Relaxed surfaces of Ta5Te2 (I4/mmm)

Miller indices refer to the conventional cell with roughly a = 3.4 Å, c = 24.9 Å. A slab's termination, or an adsorbate's site, needn't be the most stable one. Unless it was free, the lattice is the bulk crystal's, which may come from another functional.

A (001) slab (Ta5Te2), relaxed in r2SCAN+rVV10:
7
Lattice="3.4353 0 0 0 3.4353 0 0 0 24.1616" pbc="T T F"
Te 0 0 7.451
Ta 1.718 1.718 8.986
Ta 0 0 10.509
Ta 1.718 1.718 12.081
Ta 0 0 13.652
Ta 1.718 1.718 15.176
Te 0 0 16.711
